Relaxed structures from a DFT study of Cu on Ru's site at the top of the slip by 1/3[-12-10] on (10-10) in Ru (P63/mmc)

They can include metastable forms and reference structures, such as a clean host or a free molecule. Learned potentials proposed many of the starting structures, and made any amorphous part.

A guest at one site (CuRu143), relaxed in r2SCAN with the slip held:
144
Lattice="5.4086 -8.5252 0 5.4086 8.5252 0 0.2704 0 21.2724" pbc="T T T"
Ru 5.408 -5.329 0.717
Ru 2.704 -1.066 0.715
Ru 5.41 -1.065 0.716
Ru 8.113 -1.065 0.718
Ru 2.704 3.197 0.715
Ru 5.41 3.196 0.716
Ru 8.113 3.196 0.718
Ru 5.408 7.46 0.717
Ru 4.057 -3.197 1.496
Ru 6.76 -3.196 1.497
Ru 1.349 1.066 1.495
Ru 4.059 1.066 1.496
Ru 6.762 1.066 1.497
Ru 9.465 1.066 1.499
Ru 4.057 5.329 1.496
Ru 6.76 5.327 1.497
Ru 4.059 -5.329 3.054
Ru 6.761 -5.327 3.051
Ru 1.352 -1.067 3.051
Ru 4.056 -1.068 3.051
Ru 6.758 -1.064 3.054
Ru 9.468 -1.065 3.054
Ru 4.056 3.199 3.051
Ru 6.758 3.196 3.054
Ru 2.704 -3.195 3.834
Ru 5.408 -3.197 3.838
Ru 8.113 -3.199 3.834
Ru 2.703 1.066 3.828
Ru 8.113 1.066 3.838
Ru 5.408 5.328 3.838
Ru 5.417 -7.46 3.853
Ru 5.402 1.066 3.852
Ru 5.407 -5.329 5.41
Ru 2.702 -1.06 5.399
Ru 5.41 -1.065 5.412
Ru 8.115 -1.073 5.407
Ru 2.702 3.192 5.399
Ru 5.41 3.196 5.412
Ru 8.115 3.204 5.407
Ru 5.407 7.46 5.41
Ru 4.058 -3.194 6.203
Ru 6.758 -3.194 6.201
Ru 1.358 1.066 6.199
Ru 4.057 1.066 6.174
Ru 6.757 1.066 6.212
Ru 9.465 1.066 6.211
Ru 4.058 5.325 6.203
Ru 6.758 5.325 6.201
Ru 4.06 -5.322 7.678
Ru 6.78 -5.299 7.673
Ru 1.371 -1.095 7.673
Ru 4.027 -1.075 7.679
Ru 6.767 -1.068 7.676
Ru 9.469 -1.072 7.678
Ru 4.027 3.207 7.679
Ru 6.767 3.199 7.676
Cu 2.702 1.066 8.547
Ru 5.414 -7.46 8.572
Ru 2.707 -3.212 8.573
Ru 5.407 -3.175 8.574
Ru 8.115 -3.182 8.573
Ru 5.4 1.066 8.578
Ru 8.117 1.066 8.565
Ru 5.407 5.306 8.574
Ru 4.321 -5.34 10.23
Ru 7.023 -5.328 10.206
Ru 1.614 -1.066 10.206
Ru 4.343 -1.094 10.234
Ru 7.029 -1.06 10.235
Ru 9.729 -1.054 10.23
Ru 4.343 3.225 10.234
Ru 7.029 3.191 10.235
Ru 5.677 -7.46 11.122
Ru 2.972 -3.203 11.124
Ru 5.682 -3.211 11.12
Ru 8.381 -3.191 11.124
Ru 2.985 1.066 11.084
Ru 5.676 1.066 11.121
Ru 8.378 1.066 11.125
Ru 5.682 5.343 11.12
Ru 5.677 -5.331 12.602
Ru 2.976 -1.071 12.58
Ru 5.682 -1.069 12.597
Ru 8.381 -1.066 12.597
Ru 2.976 3.203 12.58
Ru 5.682 3.201 12.597
Ru 8.381 3.197 12.597
Ru 5.677 7.463 12.602
Ru 4.326 -3.196 13.39
Ru 7.035 -3.202 13.391
Ru 1.627 1.066 13.373
Ru 4.32 1.066 13.372
Ru 7.029 1.066 13.393
Ru 9.735 1.066 13.39
Ru 4.326 5.327 13.39
Ru 7.035 5.333 13.391
Ru 4.327 -5.329 14.961
Ru 7.032 -5.331 14.959
Ru 1.624 -1.063 14.959
Ru 4.325 -1.064 14.958
Ru 7.031 -1.065 14.963
Ru 9.736 -1.064 14.961
Ru 4.325 3.195 14.958
Ru 7.031 3.196 14.963
Ru 5.68 -7.46 15.741
Ru 2.975 -3.196 15.745
Ru 5.679 -3.196 15.744
Ru 8.383 -3.197 15.745
Ru 2.974 1.066 15.744
Ru 5.678 1.066 15.742
Ru 8.383 1.066 15.746
Ru 5.679 5.328 15.744
Ru 5.678 -5.328 17.298
Ru 2.975 -1.066 17.299
Ru 5.679 -1.066 17.298
Ru 8.383 -1.066 17.301
Ru 2.975 3.197 17.299
Ru 5.679 3.197 17.298
Ru 8.383 3.197 17.301
Ru 5.678 7.459 17.298
Ru 4.327 -3.197 18.081
Ru 7.031 -3.197 18.081
Ru 1.623 1.066 18.078
Ru 4.327 1.066 18.079
Ru 7.03 1.066 18.081
Ru 9.736 1.066 18.081
Ru 4.327 5.328 18.081
Ru 7.031 5.328 18.081
Ru 4.328 -5.329 19.646
Ru 7.032 -5.328 19.646
Ru 1.623 -1.065 19.646
Ru 4.326 -1.065 19.646
Ru 7.031 -1.065 19.647
Ru 9.736 -1.065 19.646
Ru 4.326 3.197 19.646
Ru 7.031 3.197 19.647
Ru 5.681 -7.46 20.423
Ru 2.975 -3.197 20.423
Ru 5.679 -3.197 20.422
Ru 8.384 -3.197 20.423
Ru 2.975 1.066 20.422
Ru 5.677 1.066 20.423
Ru 8.383 1.066 20.423
Ru 5.679 5.328 20.422

A guest at one site (CuRu143), relaxed in r2SCAN with the slip held:
144
Lattice="5.4086 -8.5252 0 5.4086 8.5252 0 0.2704 0 21.2724" pbc="T T T"
Ru 5.408 -5.328 0.715
Ru 2.704 -1.067 0.715
Ru 5.408 -1.064 0.715
Ru 8.113 -1.064 0.715
Ru 2.705 3.197 0.715
Ru 5.41 3.197 0.715
Ru 8.112 3.197 0.717
Ru 5.408 7.458 0.715
Ru 4.056 -3.199 1.501
Ru 6.761 -3.197 1.495
Ru 1.352 1.066 1.495
Ru 4.057 1.068 1.5
Ru 6.76 1.067 1.499
Ru 9.464 1.068 1.501
Ru 4.057 5.326 1.5
Ru 6.76 5.326 1.499
Ru 4.069 -5.328 3.07
Ru 6.761 -5.328 3.056
Ru 1.353 -1.064 3.051
Ru 4.056 -1.066 3.055
Ru 6.761 -1.067 3.051
Ru 9.465 -1.065 3.055
Ru 4.043 3.197 3.072
Ru 6.761 3.197 3.051
Ru 5.41 -7.461 3.834
Ru 2.705 -3.198 3.836
Ru 5.41 -3.195 3.834
Ru 8.11 -3.194 3.835
Ru 2.702 1.062 3.835
Ru 5.408 1.065 3.836
Ru 8.114 1.066 3.836
Ru 5.408 5.329 3.836
Ru 5.403 -5.328 5.397
Ru 2.706 -1.068 5.405
Ru 5.405 -1.066 5.402
Ru 8.114 -1.063 5.405
Ru 2.715 3.197 5.386
Ru 5.409 3.197 5.415
Ru 8.11 3.197 5.411
Ru 5.405 7.46 5.402
Ru 4.061 -3.2 6.203
Ru 6.762 -3.183 6.213
Ru 1.354 1.052 6.213
Ru 4.052 1.066 6.199
Ru 6.76 1.062 6.202
Ru 9.469 1.069 6.203
Ru 4.052 5.328 6.199
Ru 6.76 5.332 6.202
Ru 4.07 -5.328 7.682
Cu 6.756 -5.328 7.695
Ru 1.352 -1.061 7.677
Ru 4.065 -1.064 7.677
Ru 6.761 -1.071 7.677
Ru 9.473 -1.067 7.677
Ru 4.029 3.197 7.683
Ru 6.762 3.197 7.674
Ru 5.402 -7.484 8.576
Ru 2.703 -3.192 8.559
Ru 5.402 -3.172 8.576
Ru 8.125 -3.148 8.558
Ru 2.717 1.017 8.558
Ru 5.404 1.068 8.564
Ru 8.111 1.06 8.559
Ru 5.404 5.325 8.564
Ru 4.33 -5.328 10.226
Ru 7.03 -5.328 10.229
Ru 1.619 -1.079 10.228
Ru 4.33 -1.081 10.225
Ru 7.027 -1.052 10.228
Ru 9.738 -1.051 10.225
Ru 4.325 3.197 10.231
Ru 7.033 3.197 10.226
Ru 5.682 -7.455 11.118
Ru 2.975 -3.201 11.122
Ru 5.682 -3.201 11.118
Ru 8.382 -3.198 11.111
Ru 2.974 1.066 11.111
Ru 5.676 1.069 11.122
Ru 8.384 1.07 11.122
Ru 5.676 5.325 11.122
Ru 5.679 -5.328 12.589
Ru 2.975 -1.066 12.589
Ru 5.68 -1.067 12.594
Ru 8.383 -1.065 12.589
Ru 2.97 3.197 12.569
Ru 5.681 3.197 12.597
Ru 8.384 3.197 12.596
Ru 5.68 7.461 12.594
Ru 4.327 -3.196 13.388
Ru 7.033 -3.196 13.389
Ru 1.624 1.065 13.389
Ru 4.325 1.067 13.385
Ru 7.031 1.064 13.389
Ru 9.735 1.065 13.388
Ru 4.325 5.327 13.385
Ru 7.031 5.33 13.389
Ru 4.328 -5.328 14.962
Ru 7.031 -5.328 14.961
Ru 1.623 -1.066 14.961
Ru 4.327 -1.065 14.96
Ru 7.031 -1.065 14.961
Ru 9.735 -1.066 14.96
Ru 4.325 3.197 14.962
Ru 7.032 3.197 14.962
Ru 5.68 -7.46 15.744
Ru 2.975 -3.197 15.745
Ru 5.68 -3.197 15.744
Ru 8.382 -3.198 15.745
Ru 2.974 1.066 15.745
Ru 5.678 1.066 15.744
Ru 8.384 1.065 15.745
Ru 5.678 5.328 15.744
Ru 5.679 -5.328 17.297
Ru 2.974 -1.066 17.299
Ru 5.68 -1.065 17.299
Ru 8.383 -1.065 17.299
Ru 2.975 3.197 17.297
Ru 5.679 3.197 17.299
Ru 8.383 3.197 17.3
Ru 5.68 7.459 17.299
Ru 4.326 -3.197 18.081
Ru 7.031 -3.197 18.081
Ru 1.623 1.065 18.081
Ru 4.327 1.066 18.08
Ru 7.031 1.066 18.079
Ru 9.735 1.066 18.081
Ru 4.327 5.328 18.08
Ru 7.031 5.328 18.079
Ru 4.33 -5.328 19.649
Ru 7.031 -5.328 19.648
Ru 1.623 -1.066 19.646
Ru 4.327 -1.066 19.647
Ru 7.031 -1.065 19.646
Ru 9.736 -1.066 19.647
Ru 4.324 3.197 19.649
Ru 7.031 3.197 19.648
Ru 5.679 -7.46 20.421
Ru 2.976 -3.198 20.423
Ru 5.679 -3.196 20.421
Ru 8.383 -3.196 20.422
Ru 2.974 1.065 20.422
Ru 5.678 1.066 20.423
Ru 8.385 1.066 20.423
Ru 5.678 5.328 20.423

A guest at one site (CuRu143), relaxed in r2SCAN with the slip held:
144
Lattice="5.4086 -8.5252 0 5.4086 8.5252 0 0.2704 0 21.2724" pbc="T T T"
Ru 5.409 -5.327 0.717
Ru 2.704 -1.067 0.717
Ru 5.407 -1.064 0.717
Ru 8.115 -1.064 0.718
Ru 2.704 3.198 0.717
Ru 5.407 3.196 0.717
Ru 8.115 3.196 0.718
Ru 5.409 7.459 0.717
Ru 4.057 -3.197 1.497
Ru 6.761 -3.201 1.498
Ru 1.352 1.066 1.496
Ru 4.049 1.066 1.516
Ru 6.761 1.066 1.501
Ru 9.472 1.066 1.516
Ru 4.057 5.328 1.497
Ru 6.761 5.332 1.498
Ru 4.054 -5.326 3.05
Ru 6.76 -5.334 3.053
Ru 1.352 -1.06 3.053
Ru 4.059 -1.068 3.05
Ru 6.761 -1.071 3.051
Ru 9.463 -1.068 3.05
Ru 4.059 3.199 3.05
Ru 6.761 3.203 3.051
Ru 5.401 -7.46 3.829
Ru 2.707 -3.2 3.833
Ru 5.405 -3.194 3.834
Ru 8.116 -3.194 3.833
Ru 2.712 1.066 3.829
Ru 5.407 1.066 3.84
Ru 8.116 1.066 3.84
Ru 5.405 5.325 3.834
Ru 5.412 -5.311 5.41
Ru 2.703 -1.086 5.408
Ru 5.408 -1.068 5.409
Ru 8.112 -1.067 5.408
Ru 2.703 3.217 5.408
Ru 5.408 3.199 5.409
Ru 8.112 3.199 5.408
Ru 5.412 7.442 5.41
Ru 4.055 -3.198 6.199
Ru 6.76 -3.2 6.196
Cu 1.355 1.066 6.152
Ru 4.065 1.066 6.205
Ru 6.761 1.066 6.207
Ru 9.458 1.066 6.209
Ru 4.055 5.329 6.199
Ru 6.76 5.332 6.196
Ru 4.057 -5.328 7.675
Ru 6.762 -5.32 7.66
Ru 1.354 -1.074 7.66
Ru 4.053 -1.066 7.673
Ru 6.762 -1.072 7.68
Ru 9.465 -1.066 7.675
Ru 4.053 3.197 7.673
Ru 6.762 3.203 7.68
Ru 5.472 -7.46 8.563
Ru 2.693 -3.187 8.567
Ru 5.408 -3.203 8.561
Ru 8.102 -3.206 8.567
Ru 2.661 1.066 8.553
Ru 5.414 1.066 8.57
Ru 8.111 1.066 8.574
Ru 5.408 5.334 8.561
Ru 4.32 -5.309 10.231
Ru 7.032 -5.347 10.231
Ru 4.331 -1.083 10.232
Ru 7.033 -1.061 10.232
Ru 9.728 -1.084 10.231
Ru 1.623 -1.047 10.231
Ru 4.331 3.214 10.232
Ru 7.033 3.192 10.232
Ru 5.656 -7.46 11.116
Ru 2.971 -3.2 11.122
Ru 5.686 -3.197 11.122
Ru 8.379 -3.193 11.122
Ru 2.992 1.066 11.093
Ru 5.676 1.066 11.121
Ru 8.385 1.066 11.121
Ru 5.686 5.329 11.122
Ru 5.678 -5.33 12.591
Ru 2.976 -1.063 12.585
Ru 5.678 -1.065 12.596
Ru 8.384 -1.065 12.6
Ru 2.976 3.194 12.585
Ru 5.678 3.196 12.596
Ru 8.384 3.196 12.6
Ru 5.678 7.461 12.591
Ru 4.328 -3.197 13.39
Ru 7.032 -3.198 13.391
Ru 1.622 1.066 13.376
Ru 4.328 1.066 13.392
Ru 7.03 1.066 13.391
Ru 9.733 1.066 13.395
Ru 4.328 5.328 13.39
Ru 7.032 5.329 13.391
Ru 4.326 -5.328 14.964
Ru 7.032 -5.329 14.96
Ru 1.623 -1.065 14.96
Ru 4.327 -1.066 14.963
Ru 7.031 -1.067 14.965
Ru 9.735 -1.066 14.964
Ru 4.327 3.197 14.963
Ru 7.031 3.198 14.965
Ru 5.68 -7.46 15.743
Ru 2.975 -3.196 15.746
Ru 5.679 -3.197 15.746
Ru 8.383 -3.198 15.746
Ru 2.974 1.066 15.744
Ru 5.678 1.066 15.744
Ru 8.383 1.066 15.746
Ru 5.679 5.329 15.746
Ru 5.679 -5.329 17.299
Ru 2.975 -1.066 17.3
Ru 5.678 -1.066 17.3
Ru 8.384 -1.066 17.3
Ru 2.975 3.197 17.3
Ru 5.678 3.197 17.3
Ru 8.384 3.197 17.3
Ru 5.679 7.46 17.299
Ru 4.327 -3.197 18.082
Ru 7.031 -3.198 18.081
Ru 1.623 1.066 18.081
Ru 4.325 1.066 18.081
Ru 7.031 1.066 18.084
Ru 9.738 1.066 18.082
Ru 4.327 5.328 18.082
Ru 7.031 5.329 18.081
Ru 4.327 -5.33 19.648
Ru 7.031 -5.328 19.647
Ru 1.623 -1.066 19.647
Ru 4.327 -1.064 19.648
Ru 7.031 -1.066 19.648
Ru 9.735 -1.064 19.648
Ru 4.327 3.196 19.648
Ru 7.031 3.198 19.648
Ru 5.679 -7.46 20.423
Ru 2.975 -3.197 20.421
Ru 5.679 -3.197 20.421
Ru 8.383 -3.197 20.421
Ru 2.975 1.066 20.423
Ru 5.682 1.066 20.421
Ru 8.38 1.066 20.422
Ru 5.679 5.328 20.421

A guest at one site (CuRu143), relaxed in r2SCAN with the slip held:
144
Lattice="5.4086 -8.5252 0 5.4086 8.5252 0 0.2704 0 21.2724" pbc="T T T"
Ru 5.402 -5.328 0.716
Ru 2.704 -1.064 0.716
Ru 5.409 -1.066 0.717
Ru 8.113 -1.067 0.716
Cu 2.704 3.197 0.713
Ru 5.415 3.197 0.716
Ru 8.113 3.197 0.716
Ru 5.409 7.459 0.717
Ru 4.054 -3.197 1.497
Ru 6.771 -3.179 1.491
Ru 1.362 1.048 1.491
Ru 4.046 1.048 1.491
Ru 6.763 1.065 1.497
Ru 9.462 1.065 1.497
Ru 4.046 5.346 1.491
Ru 6.763 5.329 1.497
Ru 4.054 -5.328 3.049
Ru 1.351 -1.068 3.05
Ru 4.057 -1.068 3.05
Ru 6.76 -1.063 3.05
Ru 9.466 -1.063 3.05
Ru 6.763 3.197 3.049
Ru 6.759 -5.328 3.054
Ru 4.058 3.197 3.052
Ru 5.406 -7.461 3.832
Ru 2.704 -3.19 3.835
Ru 5.406 -3.196 3.832
Ru 8.113 -3.202 3.829
Ru 2.704 1.071 3.829
Ru 5.411 1.065 3.832
Ru 8.113 1.058 3.835
Ru 5.411 5.329 3.832
Ru 5.419 -5.328 5.386
Ru 2.704 -1.062 5.405
Ru 5.409 -1.066 5.404
Ru 8.113 -1.069 5.405
Ru 2.704 3.197 5.408
Ru 5.398 3.197 5.386
Ru 8.113 3.197 5.401
Ru 5.409 7.459 5.404
Ru 4.059 -3.198 6.2
Ru 6.76 -3.196 6.2
Ru 1.352 1.065 6.2
Ru 4.057 1.065 6.201
Ru 6.758 1.066 6.2
Ru 9.467 1.066 6.2
Ru 4.057 5.329 6.201
Ru 6.758 5.328 6.2
Ru 4.057 -5.328 7.672
Ru 6.759 -5.328 7.673
Ru 1.352 -1.066 7.675
Ru 4.056 -1.066 7.675
Ru 6.76 -1.066 7.675
Ru 9.465 -1.066 7.675
Ru 4.058 3.197 7.673
Ru 6.76 3.197 7.672
Ru 5.408 -7.457 8.562
Ru 2.705 -3.198 8.563
Ru 5.408 -3.199 8.562
Ru 8.113 -3.198 8.565
Ru 2.704 1.066 8.565
Ru 5.409 1.068 8.563
Ru 8.113 1.067 8.563
Ru 5.409 5.326 8.563
Ru 4.328 -5.328 10.231
Ru 7.03 -5.328 10.23
Ru 1.623 -1.066 10.232
Ru 4.327 -1.066 10.231
Ru 7.031 -1.066 10.232
Ru 9.736 -1.065 10.231
Ru 4.327 3.197 10.23
Ru 7.029 3.197 10.23
Ru 5.678 -7.46 11.121
Ru 2.974 -3.198 11.12
Ru 5.678 -3.197 11.121
Ru 8.384 -3.197 11.121
Ru 2.975 1.066 11.121
Ru 5.68 1.066 11.121
Ru 8.383 1.066 11.12
Ru 5.68 5.328 11.121
Ru 5.68 -5.328 12.595
Ru 2.975 -1.065 12.596
Ru 5.679 -1.066 12.595
Ru 8.383 -1.066 12.596
Ru 2.975 3.197 12.595
Ru 5.678 3.197 12.596
Ru 8.383 3.197 12.598
Ru 5.679 7.46 12.595
Ru 4.327 -3.197 13.39
Ru 7.031 -3.196 13.39
Ru 1.623 1.065 13.39
Ru 4.327 1.065 13.39
Ru 7.03 1.065 13.39
Ru 9.736 1.066 13.39
Ru 4.327 5.329 13.39
Ru 7.03 5.328 13.39
Ru 4.326 -5.328 14.963
Ru 7.033 -5.328 14.964
Ru 1.622 -1.067 14.963
Ru 4.327 -1.067 14.963
Ru 7.031 -1.064 14.963
Ru 9.736 -1.064 14.963
Ru 4.325 3.197 14.964
Ru 7.032 3.197 14.963
Ru 2.975 -3.2 15.747
Ru 8.383 -3.196 15.744
Ru 2.975 1.065 15.744
Ru 8.383 1.068 15.747
Ru 5.678 -7.457 15.75
Ru 5.678 -3.199 15.75
Ru 5.68 1.068 15.75
Ru 5.68 5.326 15.75
Ru 5.689 -5.328 17.321
Ru 2.975 -1.064 17.298
Ru 5.679 -1.066 17.301
Ru 8.383 -1.067 17.298
Ru 2.975 3.197 17.3
Ru 5.668 3.197 17.321
Ru 8.383 3.197 17.298
Ru 5.679 7.46 17.301
Ru 4.328 -3.196 18.082
Ru 7.033 -3.196 18.08
Ru 1.624 1.064 18.08
Ru 4.325 1.064 18.08
Ru 7.03 1.064 18.082
Ru 9.736 1.065 18.082
Ru 4.325 5.33 18.08
Ru 7.03 5.33 18.082
Ru 4.324 -5.328 19.648
Ru 7.026 -5.328 19.644
Ru 1.622 -1.069 19.646
Ru 4.327 -1.069 19.646
Ru 7.031 -1.062 19.646
Ru 9.736 -1.062 19.646
Ru 4.332 3.197 19.643
Ru 7.034 3.197 19.648
Ru 5.68 -7.462 20.425
Ru 2.975 -3.194 20.421
Ru 5.68 -3.194 20.425
Ru 8.383 -3.179 20.433
Ru 2.975 1.048 20.433
Ru 5.678 1.063 20.425
Ru 8.383 1.062 20.421
Ru 5.678 5.331 20.425

A guest at one site (CuRu143), relaxed in r2SCAN with the slip held:
144
Lattice="5.4086 -8.5252 0 5.4086 8.5252 0 0.2704 0 21.2724" pbc="T T T"
Ru 5.405 -5.328 0.72
Ru 2.706 -1.067 0.715
Ru 5.407 -1.065 0.715
Ru 8.115 -1.064 0.715
Ru 2.707 3.197 0.719
Ru 5.41 3.197 0.713
Ru 8.112 3.197 0.713
Ru 5.407 7.459 0.715
Ru 4.054 -3.196 1.496
Ru 6.761 -3.202 1.493
Ru 1.352 1.071 1.493
Ru 4.059 1.064 1.496
Ru 6.76 1.059 1.499
Ru 9.463 1.064 1.496
Ru 4.059 5.33 1.496
Ru 6.76 5.335 1.499
Ru 4.066 -5.328 3.031
Ru 1.352 -1.061 3.049
Ru 4.057 -1.066 3.049
Ru 6.761 -1.071 3.049
Ru 9.465 -1.065 3.049
Ru 4.047 3.197 3.03
Ru 6.761 3.197 3.048
Ru 6.761 -5.328 3.052
Ru 5.409 -7.461 3.831
Ru 2.707 -3.198 3.831
Ru 5.409 -3.196 3.831
Ru 8.113 -3.196 3.832
Ru 2.704 1.065 3.832
Ru 5.406 1.067 3.83
Ru 8.115 1.067 3.831
Ru 5.406 5.327 3.83
Ru 5.407 -5.328 5.405
Ru 2.704 -1.066 5.406
Ru 5.409 -1.065 5.406
Ru 8.112 -1.065 5.406
Ru 2.706 3.197 5.405
Ru 5.412 3.197 5.405
Ru 8.109 3.197 5.406
Ru 5.409 7.459 5.406
Ru 4.056 -3.197 6.201
Ru 6.761 -3.197 6.201
Ru 1.352 1.066 6.201
Ru 4.056 1.066 6.201
Ru 6.761 1.065 6.199
Ru 9.465 1.066 6.201
Ru 4.056 5.328 6.201
Ru 6.761 5.329 6.199
Ru 4.056 -5.328 7.674
Ru 6.761 -5.328 7.674
Ru 1.352 -1.065 7.675
Ru 4.056 -1.066 7.675
Ru 6.761 -1.066 7.675
Ru 9.465 -1.066 7.675
Ru 4.057 3.197 7.674
Ru 6.76 3.197 7.674
Ru 5.409 -7.459 8.564
Ru 2.704 -3.197 8.565
Ru 5.409 -3.197 8.564
Ru 8.112 -3.198 8.565
Ru 2.704 1.067 8.565
Ru 5.408 1.065 8.565
Ru 8.113 1.066 8.565
Ru 5.408 5.329 8.565
Ru 4.327 -5.328 10.233
Ru 7.031 -5.328 10.233
Ru 1.622 -1.065 10.233
Ru 4.327 -1.066 10.231
Ru 7.031 -1.066 10.233
Ru 9.735 -1.065 10.231
Ru 4.327 3.197 10.233
Ru 7.032 3.197 10.234
Ru 5.678 -7.46 11.121
Ru 2.976 -3.197 11.122
Ru 5.678 -3.197 11.121
Ru 8.385 -3.197 11.121
Ru 2.976 1.066 11.121
Ru 5.678 1.065 11.121
Ru 8.384 1.065 11.122
Ru 5.678 5.329 11.121
Ru 5.68 -5.328 12.595
Ru 2.975 -1.066 12.594
Ru 5.679 -1.065 12.595
Ru 8.384 -1.065 12.594
Ru 2.973 3.197 12.595
Ru 5.684 3.197 12.594
Ru 8.378 3.197 12.595
Ru 5.679 7.459 12.595
Ru 4.326 -3.2 13.394
Ru 7.031 -3.196 13.388
Ru 1.623 1.065 13.388
Ru 4.327 1.068 13.395
Ru 7.031 1.066 13.391
Ru 9.735 1.068 13.394
Ru 4.327 5.325 13.395
Ru 7.031 5.328 13.391
Ru 4.337 -5.328 14.984
Ru 7.031 -5.328 14.964
Ru 1.623 -1.064 14.961
Ru 4.327 -1.066 14.964
Ru 7.031 -1.068 14.961
Ru 9.735 -1.066 14.964
Ru 4.317 3.197 14.984
Ru 7.031 3.197 14.959
Ru 5.68 -7.461 15.746
Ru 2.975 -3.196 15.747
Ru 5.68 -3.195 15.746
Ru 8.382 -3.195 15.746
Ru 2.973 1.064 15.746
Ru 5.679 1.064 15.747
Ru 8.383 1.064 15.747
Ru 5.679 5.33 15.747
Ru 5.674 -5.328 17.297
Ru 2.976 -1.069 17.298
Ru 5.678 -1.062 17.298
Ru 8.385 -1.062 17.298
Ru 2.979 3.197 17.297
Ru 5.681 3.197 17.3
Ru 8.381 3.197 17.3
Ru 5.678 7.456 17.298
Ru 4.328 -3.194 18.083
Ru 7.031 -3.177 18.091
Ru 1.623 1.045 18.091
Ru 4.326 1.063 18.083
Ru 7.031 1.062 18.081
Ru 9.736 1.063 18.083
Ru 4.326 5.331 18.083
Ru 7.031 5.332 18.081
Ru 4.32 -5.328 19.646
Cu 7.032 -5.328 19.646
Ru 1.623 -1.064 19.647
Ru 4.327 -1.066 19.649
Ru 7.031 -1.068 19.647
Ru 9.735 -1.066 19.649
Ru 4.334 3.197 19.646
Ru 7.031 3.197 19.647
Ru 5.688 -7.475 20.416
Ru 2.972 -3.196 20.421
Ru 5.688 -3.181 20.416
Ru 8.374 -3.18 20.416
Ru 2.965 1.049 20.416
Ru 5.682 1.065 20.422
Ru 8.38 1.065 20.421
Ru 5.682 5.329 20.422
